Relaxed surfaces of InSc2Se4 (C2/m)

Miller indices refer to the conventional cell with roughly a = 19.9 Å, b = 3.9 Å, c = 9.4 Å, beta = 104.5°. A slab's termination, or an adsorbate's site, needn't be the most stable one. Unless it was free, the lattice is the bulk crystal's, which may come from another functional.

A (20-1) slab (8 In, 16 Sc and 32 Se atoms), relaxed in r2SCAN+rVV10 with the first 22 atoms held:
56
Lattice="7.7544 0 0 1.9386 11.868 0 0 0 30.2098" pbc="T T F"
Sc 3.877 1.757 11.778
Sc 7.754 1.757 11.778
Se 3.877 4.281 12.53
Se 7.754 4.281 12.53
Se 1.939 1.043 13.682
Se 5.816 1.043 13.682
Sc 1.939 10.866 13.975
Sc 5.816 10.866 13.975
Se 3.877 9.084 14.09
Se 7.754 9.084 14.09
In 1.939 6.383 15.105
In 5.816 6.383 15.105
Se 3.877 3.681 16.12
Se 7.754 3.681 16.12
Sc 1.939 1.899 16.235
Sc 5.816 1.899 16.235
Se 1.939 11.722 16.528
Se 5.816 11.722 16.528
Se 3.877 8.484 17.68
Se 7.754 8.484 17.68
Sc 3.877 11.008 18.432
Sc 7.754 11.008 18.432
In 1.937 11.542 8.272
Se 3.864 9.043 8.45
Se 7.768 9.042 8.449
Se 3.885 5.355 8.828
Se 7.748 5.355 8.824
Sc 1.939 7.283 8.828
Sc 5.815 7.286 8.82
Se 1.932 2.064 10.027
Se 5.822 2.053 10.026
Sc 1.936 4.582 10.724
Sc 5.819 4.569 10.712
Se 1.938 10.953 11.236
Se 5.816 10.955 11.244
In 3.897 9.091 11.291
In 7.735 9.091 11.29
Se 1.939 7.24 11.449
Se 5.817 7.219 11.439
Se 1.938 5.546 18.771
Se 5.816 5.525 18.761
In 3.857 3.674 18.919
In 7.774 3.674 18.92
Se 1.938 1.81 18.965
Se 5.816 1.812 18.974
Sc 1.936 8.196 19.498
Sc 5.819 8.184 19.486
Se 1.932 10.713 20.184
Se 5.822 10.701 20.182
Sc 1.939 5.48 21.39
Sc 5.815 5.482 21.382
Se 3.87 7.41 21.382
Se 7.761 7.41 21.386
Se 3.89 3.722 21.76
Se 7.74 3.723 21.761
In 5.817 1.224 21.938

A (312) slab (20 In, 40 Sc and 80 Se atoms), relaxed in r2SCAN+rVV10 with the first 46 atoms held:
140
Lattice="12.1991 0 0 3.5268 22.8078 0 0 0 27.6044" pbc="T T F"
Sc 2.849 9.311 11.577
Sc 4.612 20.715 11.577
Se 12.942 7.727 11.657
Se 14.706 19.131 11.657
Sc 7.933 10.571 11.772
Sc 9.696 21.975 11.772
Se 9.297 2.578 12.514
In 9.858 6.385 12.536
Se 11.06 13.982 12.514
In 11.622 17.789 12.536
Se 10.42 10.191 12.559
Se 12.183 21.595 12.559
Sc 11.784 2.199 13.301
Sc 13.547 13.603 13.301
Se 6.774 5.043 13.416
Se 8.538 16.447 13.416
Sc 4.669 3.459 13.495
Sc 6.432 14.863 13.495
Se 7.084 8.862 13.675
Se 8.847 20.266 13.675
Se 5.885 1.078 13.811
Se 2.333 1.884 13.793
In 4.991 7.183 13.802
Se 7.649 12.482 13.811
Se 4.096 13.288 13.793
In 6.754 18.587 13.802
Se 2.898 5.504 13.929
Se 4.662 16.908 13.929
Sc 5.313 10.907 14.109
Sc 7.077 22.311 14.109
Se 3.208 9.323 14.189
Se 4.971 20.727 14.189
Sc 8.634 0.763 14.304
Sc 10.397 12.167 14.304
Se 11.761 4.174 15.046
Se 13.525 15.578 15.046
Se 11.121 0.384 15.09
In 12.323 7.981 15.068
Se 12.884 11.788 15.09
In 14.086 19.385 15.068
Sc 2.049 3.795 15.833
Sc 3.813 15.199 15.833
Se 9.239 6.639 15.948
Se 11.002 18.043 15.948
Sc 7.133 5.055 16.027
Sc 8.897 16.459 16.027
Se 8.336 21.542 7.135
Se 6.608 10.343 7.209
In 6.499 13.278 7.666
Se 1.916 1.633 8.39
Se 1.752 5.581 8.411
Se 3.704 13.065 8.407
Se 3.481 16.989 8.399
Sc 10.484 21.574 8.411
Se 10.255 2.19 8.535
Sc 8.813 10.094 8.471
Se 12.072 13.578 8.529
Se 13.187 21.545 8.541
Se 11.48 10.139 8.552
Sc 12.074 0.232 8.682
Sc 13.843 11.607 8.693
Se 2.773 9.209 8.761
Se 4.491 20.593 8.779
In 11.75 4.234 9.06
In 13.473 15.69 9.079
Sc 12.504 7.68 9.155
Sc 14.26 19.153 9.151
Sc 7.17 20.704 9.207
Se 10.267 6.368 9.28
Sc 5.403 9.288 9.274
Se 12.002 17.78 9.312
Se 6.842 0.9 9.894
Se 8.634 12.279 9.868
Se 9.559 19.946 10.145
Se 7.792 8.512 10.153
In 7.325 4.047 10.372
In 9.035 15.836 10.448
Sc 9.348 0.598 10.691
Sc 11.133 12.028 10.699
Sc 2.203 1.894 10.884
Se 4.3 3.496 10.889
Se 6.073 14.873 10.873
Sc 3.961 13.337 10.955
In 4.27 17.072 11.02
Se 6.395 18.675 11.049
In 2.528 5.605 11.051
Se 4.616 7.318 11.057
Se 12.047 0.271 11.333
Se 5.196 10.961 11.307
Se 13.828 11.686 11.327
Se 6.948 22.336 11.304
Se 12.661 3.908 11.496
Se 14.432 15.321 11.504
Se 9.513 10.449 16.1
Se 11.283 21.862 16.108
Se 8.371 2.691 16.271
Se 4.797 3.434 16.3
Se 10.116 14.083 16.277
Se 6.549 14.809 16.297
Se 7.129 18.451 16.547
Se 5.35 7.095 16.555
In 7.475 8.698 16.584
Sc 7.784 12.433 16.65
In 9.217 20.165 16.553
Sc 6.015 1.068 16.721
Se 5.672 10.897 16.731
Se 7.445 22.274 16.716
Sc 11.07 2.364 16.913
Sc 12.812 13.742 16.905
In 2.711 9.934 17.156
In 4.421 21.723 17.233
Se 2.186 5.824 17.46
Se 3.953 17.258 17.452
Se 1.376 2.062 17.711
Se 3.111 13.491 17.736
Se 11.942 7.989 18.293
Sc 6.343 16.482 18.33
Se 13.678 19.402 18.324
Sc 4.575 5.066 18.397
Sc 11.44 18.089 18.45
Sc 9.684 6.617 18.454
In 10.472 10.08 18.525
In 12.195 21.536 18.544
Se 7.254 5.176 18.825
Se 8.973 16.561 18.844
Sc 8.344 2.73 18.922
Sc 10.101 14.163 18.912
Se 10.162 0.772 19.07
Se 10.758 4.224 19.063
Se 11.873 12.192 19.076
Se 12.465 15.631 19.053
Sc 2.933 15.676 19.133
Se 6.302 1.329 19.214
Sc 1.261 4.196 19.193
Se 8.264 8.781 19.205
Se 8.042 12.705 19.197
Se 9.993 20.189 19.193
In 5.246 12.491 19.938
Se 5.137 15.426 20.396
Se 3.409 4.228 20.469

A (100) slab (8 In, 16 Sc and 32 Se atoms), relaxed in r2SCAN+rVV10 with the first 32 atoms held:
56
Lattice="7.7544 0 0 0 9.4174 0 0 0 34.1937" pbc="T T F"
Se 1.939 4.959 11.928
Se 5.816 4.959 11.928
Se 0 1.954 12.619
Se 3.877 1.954 12.619
Sc 1.939 9.407 13.148
Sc 5.816 9.407 13.148
Se 0 7.782 13.889
Se 3.877 7.782 13.889
Sc 1.939 3.383 14.111
Sc 5.816 3.383 14.111
Se 0 4.514 15.492
Se 3.877 4.514 15.492
Se 1.939 1.09 15.609
Se 5.816 1.09 15.609
In 0 2.204 17.097
In 3.877 2.204 17.097
In 1.939 6.913 17.097
In 5.816 6.913 17.097
Se 1.939 3.319 18.585
Se 5.816 3.319 18.585
Se 0 9.312 18.701
Se 3.877 9.312 18.701
Sc 1.939 1.026 20.083
Sc 5.816 1.026 20.083
Se 0 6.044 20.305
Se 3.877 6.044 20.305
Sc 1.939 4.418 21.046
Sc 5.816 4.418 21.046
Se 0 2.455 21.575
Se 3.877 2.455 21.575
Se 1.939 8.867 22.266
Se 5.816 8.867 22.266
In 7.562 0.014 8.391
In 1.935 5.06 8.458
Se 4.23 5.809 8.854
Se 7.412 5.866 8.856
Se 1.932 2.512 8.989
Se 5.863 2.312 9.099
Sc 4.025 3.474 10.387
Sc 7.64 3.525 10.418
Se 5.815 8.521 10.704
Se 1.925 8.554 10.655
Sc 0.02 6.89 11.41
Sc 3.851 6.899 11.356
Sc 0.02 6.936 22.784
Sc 3.851 6.926 22.837
Se 1.925 5.272 23.539
Se 5.815 5.305 23.49
Sc 4.025 0.935 23.806
Sc 7.64 0.883 23.775
Se 5.863 2.097 25.095
Se 1.932 1.897 25.205
Se 4.23 8.016 25.34
Se 7.412 7.96 25.338
In 1.935 8.766 25.736
In 7.562 4.395 25.803

A (31-1) slab (8 In, 16 Sc and 32 Se atoms), relaxed in r2SCAN+rVV10 with the first 22 atoms held:
56
Lattice="10.1843 0 0 -4.53 10.6131 0 0 0 27.6341" pbc="T T F"
Sc -2.223 7.42 11.438
In 3.616 1.495 12.188
In 8.708 1.495 12.188
Sc 1.788 4.769 12.164
Se 7.167 5.02 12.179
Se 5.72 8.582 12.196
Sc 0.914 8.833 12.211
Sc 4.926 6.183 12.937
Se 3.909 3.771 13.583
Se 5.752 0.403 13.656
Se 2.372 7.099 13.666
Se 0.004 4.081 13.978
Se -1.145 7.998 13.968
Se 1.847 0.713 14.052
Sc -3.699 8.914 14.697
In 2.14 2.989 15.446
In 7.232 2.989 15.446
Sc 0.312 6.264 15.423
Se 5.691 6.515 15.438
Se 4.244 10.077 15.455
Sc -0.562 10.328 15.47
Sc 3.449 7.677 16.196
Se 2.392 1.432 7.275
Se 0.485 8.415 7.419
Se 1.77 5.307 7.475
Sc -0.668 5.94 8.305
In -0.404 10.568 8.5
Se 8.555 3.571 8.585
In -0.09 0.876 8.775
Sc 2.865 3.408 8.912
Se 7.183 6.984 8.933
Sc 2.228 7.384 9.147
Sc 6.494 4.573 9.747
Se 5.143 2.184 9.808
Se 3.862 5.574 10.39
Se 2.655 9.503 10.466
Se 1.342 2.584 10.832
Se 0.277 6.487 10.767
Se -1.282 9.833 10.848
Se 4.414 1.9 16.803
Se 2.509 5.263 16.786
Se 0.949 8.609 16.867
Se -1.429 5.594 17.168
Se -2.636 9.523 17.244
Se 0.614 2.3 17.826
Sc 4.917 10.524 17.887
Sc -1.002 7.713 18.487
Sc 2.891 1.076 18.723
Se 4.228 8.112 18.701
In 5.846 3.608 18.859
Se 7.385 0.913 19.049
In 1.63 4.529 19.134
Sc 1.894 9.157 19.329
Se 0.741 6.682 20.215
Se -0.544 9.789 20.159
Se 3.365 3.052 20.359

A (312) slab (10 In, 20 Sc and 40 Se atoms), relaxed in r2SCAN+rVV10 with the first 23 atoms held:
70
Lattice="11.5394 0 0 -1.8642 12.0558 0 0 0 27.6044" pbc="T T F"
Sc 1.903 1.393 11.577
Se 1.925 11.61 11.657
Sc -0.12 6.224 11.772
In 3.723 8.767 12.536
Se 7.571 8.794 12.514
Se -0.125 8.74 12.559
Sc 7.566 11.31 13.301
Se 5.521 5.924 13.416
Sc 7.408 4.085 13.495
Se 1.699 5.646 13.675
Se 9.321 2.018 13.793
In 3.678 3.835 13.802
Se 9.574 5.652 13.811
Se 5.657 2.023 13.929
Sc -0.051 3.584 14.109
Se 1.835 1.745 14.189
Sc 9.466 8.416 14.304
Se 5.617 10.985 15.046
Se 9.461 10.932 15.09
In 1.769 10.958 15.068
Sc 7.476 1.445 15.833
Se 3.567 8.116 15.948
Sc 5.453 6.277 16.027
Se 0.285 4.935 7.199
In 8.933 4.367 7.691
Se 5.754 0.888 8.416
Se 9.59 1.645 8.407
Sc 0.194 7.151 8.459
Se -0.239 9.787 8.538
Se 7.808 9.847 8.521
Se 2.018 1.324 8.742
Sc 9.488 11.898 8.689
In 5.516 10.94 9.051
Sc 2.005 11.202 9.145
Se 3.651 9.169 9.229
Sc 1.531 3.915 9.258
Se 9.615 6.658 9.868
Se 1.933 6.398 10.126
In 6.187 6.597 10.499
Sc 9.5 9.166 10.713
Se 7.449 3.723 10.857
Sc 9.297 1.876 10.966
Se 3.621 3.455 11.037
In 5.582 1.621 11.074
Se -0.079 3.457 11.282
Se 9.424 11.876 11.319
Se 5.736 11.902 11.488
Se -0.245 7.788 16.09
Se 7.427 4.214 16.273
Se 7.61 7.859 16.263
Se 3.741 4.219 16.534
In 1.778 6.035 16.611
Se -0.067 3.955 16.702
Sc 9.57 5.783 16.731
Sc 7.514 10.578 16.926
In 0.967 1.072 17.274
Se 5.469 1.271 17.455
Se 9.301 1.05 17.696
Se 1.799 10.583 18.23
Sc 5.845 3.75 18.388
Sc 3.491 8.582 18.442
In -0.055 8.795 18.508
Se 5.322 6.377 18.809
Sc 7.564 7.824 18.919
Se 9.221 9.923 19.055
Se 5.722 9.987 19.05
Sc 7.213 0.609 19.192
Se 9.254 6.013 19.214
Se 1.603 6.844 19.211
Se 6.861 2.733 20.456

A (111) slab (6 In, 12 Sc and 24 Se atoms), relaxed in r2SCAN+rVV10 with the first 14 atoms held:
42
Lattice="10.1535 0 0 1.5827 10.0606 0 0 0 24.4727" pbc="T T F"
Sc 2.809 8.058 10.898
Se 5.272 9.146 10.919
Se 2.152 2.716 11.072
Se 10.973 6.224 11.328
Se 9.976 0.024 11.83
Sc 4.306 1.573 12.069
In 8.673 3.221 12.236
In 9.464 8.252 12.236
Sc 2.887 4.869 12.404
Se 7.37 6.419 12.643
Se 6.373 0.219 13.145
Se 5.04 3.726 13.4
Se 3.503 7.358 13.554
Sc 5.966 8.446 13.574
Se 2.068 4.77 7.28
Se 2.993 1.169 7.549
Se 6.077 7.601 7.467
Sc 3.726 6.691 7.824
Se 1.976 8.423 8.397
Sc 6.453 9.93 8.745
In 10.375 1.46 8.801
In 10.422 6.226 8.76
Sc 3.543 3.215 8.956
Se 8.351 4.711 8.988
Se 8.722 8.611 9.6
Se 5.734 2.126 9.9
Sc 6.94 6.688 9.915
Se 4.344 5.721 10.158
Se 2.849 0.722 14.315
Se 1.458 4.317 14.572
Sc 1.835 9.815 14.558
Se 10.207 7.892 14.872
Se 8.995 1.732 15.485
Sc 3.649 3.227 15.517
In 6.924 0.217 15.712
In 6.971 4.983 15.672
Sc 2.322 6.573 15.728
Se 6.799 8.081 16.076
Sc 5.049 9.812 16.649
Se 4.199 5.273 16.923
Se 2.699 8.902 17.006
Se 5.124 1.673 17.193

A (201) slab (8 In, 16 Sc and 32 Se atoms), relaxed in r2SCAN+rVV10 with the first 22 atoms held:
56
Lattice="7.7544 0 0 1.9386 15.3361 0 0 0 26.7477" pbc="T T F"
Se 1.939 10.015 11.426
Se 5.816 10.015 11.426
Sc 3.877 11.744 11.873
Sc 7.754 11.744 11.873
Sc 3.877 0.866 11.992
Sc 7.754 0.866 11.992
Se 3.877 3.591 12.27
Se 7.754 3.591 12.27
Se 1.939 13.603 12.697
Se 5.816 13.603 12.697
In 3.877 7.321 13.374
In 7.754 7.321 13.374
Se 1.939 1.038 14.05
Se 5.816 1.038 14.05
Se 3.877 11.051 14.478
Se 7.754 11.051 14.478
Sc 3.877 13.776 14.756
Sc 7.754 13.776 14.756
Sc 3.877 2.898 14.874
Sc 7.754 2.898 14.874
Se 1.939 4.627 15.321
Se 5.816 4.627 15.321
Se 3.89 8.859 7.93
Se 7.742 8.861 7.926
In 1.939 14.597 8.315
Se 3.878 4.16 8.49
Se 7.754 4.164 8.477
Sc 1.939 10.442 8.93
Sc 5.816 10.483 8.918
Sc 7.751 6.661 9.249
Se 3.858 12.311 9.229
Se 7.774 12.31 9.229
Sc 3.88 6.658 9.255
Se 1.93 0.892 10.207
Se 5.824 0.89 10.206
In 1.933 3.664 10.301
In 5.822 3.66 10.3
Se 1.936 6.558 10.901
Se 5.818 6.554 10.908
Se 1.941 8.084 15.847
Se 5.814 8.088 15.84
In 1.945 10.978 16.447
In 5.81 10.982 16.447
Se 1.947 13.75 16.541
Se 5.808 13.752 16.542
Se 3.857 2.331 17.519
Se 7.774 2.331 17.519
Sc 3.88 7.981 17.498
Sc 7.752 7.984 17.493
Sc 1.938 4.199 17.817
Sc 5.816 4.158 17.83
Se 3.877 10.478 18.271
Se 7.754 10.482 18.258
In 1.938 0.045 18.433
Se 3.89 5.78 18.821
Se 7.741 5.783 18.818

A (310) slab (16 In, 32 Sc and 64 Se atoms), relaxed in r2SCAN+rVV10 with the first 38 atoms held:
112
Lattice="11.5394 0 0 4.0879 18.3859 0 0 0 28.1895" pbc="T T F"
Sc 5.833 8.361 12.056
Sc 7.877 17.554 12.056
Sc 1.82 5.626 12.316
Sc 3.864 14.819 12.316
In 9.63 5.248 12.435
In 11.674 14.441 12.435
Sc 5.901 4.87 12.553
Sc 7.945 14.063 12.553
Sc 1.888 2.136 12.813
Sc 3.932 11.328 12.813
Se 7.651 6.83 13.327
Se 11.473 7.205 13.263
Se 9.695 16.023 13.327
Se 13.517 16.398 13.263
Se 3.987 6.759 13.443
Se 6.031 15.952 13.443
Se 3.784 0.834 14.099
In 7.631 0.869 14.095
Se 11.479 0.904 14.091
Se 5.827 10.027 14.099
In 9.675 10.062 14.095
Se 13.523 10.097 14.091
Se 1.78 4.171 14.746
Se 3.824 13.364 14.746
Se 5.833 3.726 14.927
Se 9.655 4.101 14.863
Se 7.877 12.919 14.927
Se 11.699 13.294 14.863
Sc 3.879 8.795 15.376
Sc 5.923 17.988 15.376
Sc 11.406 6.061 15.637
Sc 13.45 15.254 15.637
In 7.676 5.683 15.755
In 9.72 14.876 15.755
Sc 3.947 5.304 15.873
Sc 5.991 14.497 15.873
Sc 11.474 2.57 16.134
Sc 13.518 11.763 16.134
Se 6.334 8.997 7.411
Se 8.228 18.263 7.466
In 1.168 0.161 7.802
Se 4.246 12.55 7.832
Se 2.212 3.262 7.89
Se 5.676 3.426 8.099
Se 7.676 12.59 8.142
Se 9.72 2.676 8.323
Se 11.725 11.847 8.3
In 13.692 13.458 9.038
In 11.679 4.313 9.09
Sc 7.745 7.892 9.085
Sc 9.732 17.031 9.067
Sc 3.813 5 9.17
Sc 5.89 10.783 9.174
Sc 5.818 14.142 9.202
Sc 4.025 1.709 9.317
Sc 7.828 4.157 9.333
Sc 9.847 13.312 9.319
Se 11.662 15.355 9.54
Se 9.644 6.159 9.626
Se 1.798 6.51 9.824
Se 3.864 15.754 9.852
Se 5.958 6.295 10.176
Se 7.968 15.504 10.173
In 12.119 10.061 10.616
Se 1.963 0.525 10.71
In 9.892 0.943 10.734
Se 3.965 9.686 10.744
Se 5.814 0.42 10.848
Se 7.774 9.678 10.847
Se 3.753 3.681 11.46
Se 5.779 12.869 11.492
Se 11.586 3.61 11.622
Se 13.629 12.823 11.598
Se 7.818 3.247 11.736
Se 9.868 12.453 11.743
Se 11.526 16.864 16.447
Se 9.488 7.684 16.453
Se 5.721 7.321 16.568
Se 7.765 16.493 16.592
Se 2.014 7.25 16.729
Se 4.076 16.448 16.698
Se 9.532 1.253 17.342
Se 11.493 10.511 17.342
Se 1.802 1.245 17.446
In 7.415 9.988 17.456
Se 3.804 10.405 17.48
In 5.187 0.87 17.573
Se 11.348 4.636 18.013
Se 13.427 13.812 18.017
Se 5.991 13.563 18.338
Se 3.969 4.421 18.366
Se 7.662 4.772 18.563
Se 9.732 13.962 18.65
Sc 9.478 6.774 18.856
Sc 13.281 9.222 18.873
Sc 11.547 16.004 18.87
Sc 11.416 0.148 19.016
Sc 1.954 5.931 19.02
Sc 4.037 15.175 18.988
Sc 9.562 3.039 19.104
In 5.627 6.618 19.1
Sc 11.662 12.286 19.123
In 7.703 15.859 19.151
Se 7.586 8.254 19.866
Se 9.67 17.47 19.89
Se 13.718 16.727 20.048
Se 11.63 7.504 20.091
Se 3.555 7.669 20.299
In 4.599 10.77 20.388
Se 5.609 16.766 20.358
Se 13.167 11.054 20.723
Se 10.972 1.934 20.778

A (310) slab (8 In, 16 Sc and 32 Se atoms), relaxed in r2SCAN+rVV10 with the first 19 atoms held:
56
Lattice="9.4174 0 0 -2.5045 11.2644 0 0 0 28.1895" pbc="T T F"
Sc -0.01 3.879 12.056
Sc 3.53 0.556 12.316
In 2.204 8.262 12.435
Sc 3.383 4.703 12.553
Sc 6.923 1.38 12.813
Se 1.09 5.987 13.327
Se -0.106 9.636 13.263
Se 1.954 2.425 13.443
Se 7.782 3.512 14.099
In 6.913 7.261 14.095
Se 6.044 11.009 14.091
Se 4.959 0.832 14.746
Se 4.514 4.886 14.927
Se 3.319 8.535 14.863
Sc -0.01 1.877 15.376
Sc 1.026 9.818 15.637
In 2.204 6.26 15.755
Sc 3.383 2.701 15.873
Sc 4.418 10.643 16.134
Se -0.781 4.048 7.439
In 8.961 1.074 7.791
Se 5.768 1.44 7.863
Se 4.842 4.787 8.073
Se 4.679 8.9 8.281
Sc 0.08 5.784 9.042
In 2.664 10.449 9.053
Sc 3.749 2.629 9.164
Sc 6.887 3.549 9.309
Sc 3.642 6.735 9.284
Se 1.274 8.037 9.512
Se 2.666 0.341 9.773
Se 1.973 4.408 10.148
Se 8.488 1.8 10.694
Se 7.741 5.576 10.828
In 6.304 9.431 10.758
Se 5.019 2.87 11.444
Se 3.366 10.522 11.581
Se 4.521 6.927 11.685
Se -0.159 7.605 16.363
Se 1.068 3.992 16.576
Se 1.905 0.417 16.681
Se 7.847 1.477 17.441
In 6.884 4.531 17.44
Se 6.091 9.007 17.352
Se 2.418 10.07 17.984
Se 4.474 2.839 18.168
Se 2.884 6.398 18.681
Sc 0.553 7.843 18.833
Sc 3.231 0.73 18.939
Sc 6.822 11.083 19.02
Sc 4.304 8.631 19.101
In 1.137 4.28 19.197
Se -0.768 5.85 19.829
Se -0.438 9.885 20.081
Se 1.298 1.959 20.255
Se 5.138 10.253 20.742

A (311) slab (8 In, 16 Sc and 32 Se atoms), relaxed in r2SCAN+rVV10 with the first 16 atoms held:
56
Lattice="10.1843 0 0 -0.1018 11.539 0 0 0 27.365" pbc="T T F"
Sc 3.348 9.46 11.835
Sc 6.383 11.387 12.087
Se 0.794 9.329 12.999
Se 0.855 5.665 13.132
Sc 8.919 7.397 13.224
Se 1.222 1.846 13.314
Se 4.113 7.517 13.445
In 4.178 3.67 13.46
In 9.27 3.67 13.46
Se 4.142 11.362 13.475
Se 7.134 5.494 13.605
Sc 9.52 11.483 13.695
Se 7.502 1.676 13.787
Se 7.461 9.551 13.92
Sc 1.872 7.493 14.832
Sc 4.907 9.42 15.084
Se 6.498 0.886 7.425
Sc 4.722 0.231 9.099
Sc 7.696 1.861 9.393
Se 2.228 7.831 9.757
Se 2.112 11.292 9.851
Se 2.774 3.722 10.149
Se 5.501 9.659 10.297
Se 9.199 3.761 10.367
Sc 0.221 9.346 10.44
In 1.101 5.637 10.53
Se 8.673 7.479 10.61
Se 8.991 0.031 10.786
Sc 1.013 1.955 10.779
Se 5.59 1.974 10.789
In 5.856 6.333 10.911
Se 9.52 7.468 15.928
Se 9.621 3.74 16.163
Sc 7.501 5.462 16.276
Se 9.818 11.465 16.29
Se 5.723 3.579 16.451
Se 2.614 5.599 16.509
Se 2.695 9.377 16.458
Se 5.887 11.345 16.631
In 3.17 1.848 16.669
Sc 7.993 9.61 16.726
In 7.912 1.749 16.754
Se 5.995 7.62 16.811
Sc 0.339 5.844 17.787
Sc 3.466 7.468 18.274
Se 8.129 5.373 18.903
Sc 5.838 3.67 19.041
In 5.58 0.045 19.236
Se 8.349 9.462 19.217
In 1.014 10.257 19.196
Se 7.654 1.697 19.437
Se 3.829 1.993 19.428
Sc 6.626 7.558 19.391
Se 1.267 7.341 19.577
Se 4.731 5.827 19.984
Se 4.67 9.288 20.059

A (001) slab (8 In, 16 Sc and 32 Se atoms), relaxed in r2SCAN+rVV10 with the first 30 atoms held:
56
Lattice="7.7544 0 0 1.9386 9.9667 0 0 0 33.1305" pbc="T T F"
In 1.939 1.183 12.008
In 5.816 1.183 12.008
Sc 3.877 4.37 12.398
Sc 7.754 4.37 12.398
Se 3.877 6.879 13.375
Se 7.754 6.879 13.375
Se 3.877 0.023 13.46
Se 7.754 0.023 13.46
Se 1.939 3.317 13.84
Se 5.816 3.317 13.84
Sc 1.939 7.884 15.143
Sc 5.816 7.884 15.143
Se 3.877 9.01 16.53
Se 7.754 9.01 16.53
In 3.877 2.366 16.565
In 7.754 2.366 16.565
Se 1.939 5.69 16.6
Se 5.816 5.69 16.6
Sc 3.877 6.815 17.987
Sc 7.754 6.815 17.987
Se 1.939 1.416 19.29
Se 5.816 1.416 19.29
Se 3.877 4.71 19.67
Se 7.754 4.71 19.67
Se 1.939 7.821 19.755
Se 5.816 7.821 19.755
Sc 3.877 0.363 20.732
Sc 7.754 0.363 20.732
In 1.939 3.55 21.123
In 5.816 3.55 21.123
Se 1.874 3.703 7.372
Se 5.88 3.697 7.374
In 7.76 1.274 7.547
Sc 3.878 4.267 8.859
Sc 7.753 4.488 8.917
Se 3.87 9.034 10.196
Se 7.762 9.022 10.193
Se 7.754 2.377 10.524
Se 3.878 2.335 10.553
Se 1.962 5.478 10.609
Se 5.791 5.483 10.608
Sc 1.943 7.986 11.604
Sc 5.813 7.994 11.6
Sc 3.873 6.713 21.527
Sc 7.757 6.705 21.531
Se 3.853 9.222 22.521
Se 7.78 9.216 22.522
Se 3.878 2.356 22.607
Se 7.753 2.398 22.577
Se 1.946 5.666 22.935
Se 5.808 5.678 22.937
Sc 3.879 0.245 24.213
Sc 7.754 0.466 24.271
In 3.872 3.459 25.584
Se 2.003 1.03 25.758
Se 5.752 1.036 25.757

A (40-1) slab (12 In, 24 Sc and 48 Se atoms), relaxed in r2SCAN+rVV10 with the first 30 atoms held:
84
Lattice="7.7544 0 0 1.9386 18.9668 0 0 0 29.2696" pbc="T T F"
In 3.877 6.804 12.24
In 7.754 6.804 12.24
Se 1.939 8.521 12.954
Se 5.816 8.521 12.954
Se 3.877 11.742 13.049
Se 7.754 11.742 13.049
Se 1.939 15.17 13.302
Se 5.816 15.17 13.302
Sc 3.877 17.159 13.859
Sc 7.754 17.159 13.859
Sc 1.939 10.719 14.514
Sc 5.816 10.719 14.514
Se 1.939 18.836 14.473
Se 5.816 18.836 14.473
In 1.939 2.75 14.635
In 5.816 2.75 14.635
Se 3.877 5.632 14.796
Se 7.754 5.632 14.796
Sc 3.877 13.748 14.756
Sc 7.754 13.748 14.756
Sc 1.939 7.308 15.411
Sc 5.816 7.308 15.411
Se 3.877 9.297 15.968
Se 7.754 9.297 15.968
Se 1.939 12.725 16.22
Se 5.816 12.725 16.22
Se 3.877 15.946 16.316
Se 7.754 15.946 16.316
In 1.939 17.663 17.03
In 5.816 17.663 17.03
In 3.875 15.791 8.126
Se 6.194 16.553 8.085
Se 9.326 16.598 8.064
Se 1.947 0.878 8.175
Se 5.818 0.921 8.2
Se 3.871 4.44 8.439
Se 7.762 4.439 8.438
Sc 1.934 6.171 9.221
Sc 5.818 6.168 9.224
Se 3.888 7.948 9.61
Se 7.74 7.955 9.616
Sc 1.951 18.849 9.606
Sc 5.816 18.838 9.607
Sc 1.945 2.895 9.813
Sc 5.817 2.898 9.844
Se 3.875 13.822 9.89
Se 7.788 13.694 10.108
In 5.767 10.237 10.345
In 1.837 11.419 10.466
Sc 1.821 15.445 10.575
Sc 5.957 15.399 10.588
Se 3.887 17.403 11.123
Se 7.754 17.449 11.196
Se 3.874 1.896 11.332
Se 7.766 1.902 11.332
Se 1.939 5.061 11.585
Se 5.816 5.063 11.602
Se 1.938 0.439 17.684
Se 5.816 0.437 17.667
Se 3.866 3.598 17.938
Se 7.758 3.604 17.938
Se 5.816 7.018 18.074
Se 1.929 7.065 18.147
Sc 3.995 9.022 18.694
Sc 7.613 9.068 18.681
In 3.979 13.049 18.804
In 7.803 14.23 18.925
Se 5.782 10.773 19.162
Sc 5.814 2.602 19.425
Se 1.941 10.645 19.38
Sc 1.932 2.605 19.456
Sc 3.865 5.618 19.664
Sc 7.754 5.63 19.663
Se 1.928 16.519 19.659
Se 5.83 16.512 19.654
Sc 3.881 18.296 20.049
Sc 7.753 18.299 20.046
Se 3.869 1.061 20.832
Se 7.761 1.061 20.831
Se 1.93 4.622 21.094
Se 5.813 4.579 21.07
In 1.941 8.677 21.144
Se 4.244 7.869 21.206
Se 7.376 7.914 21.185
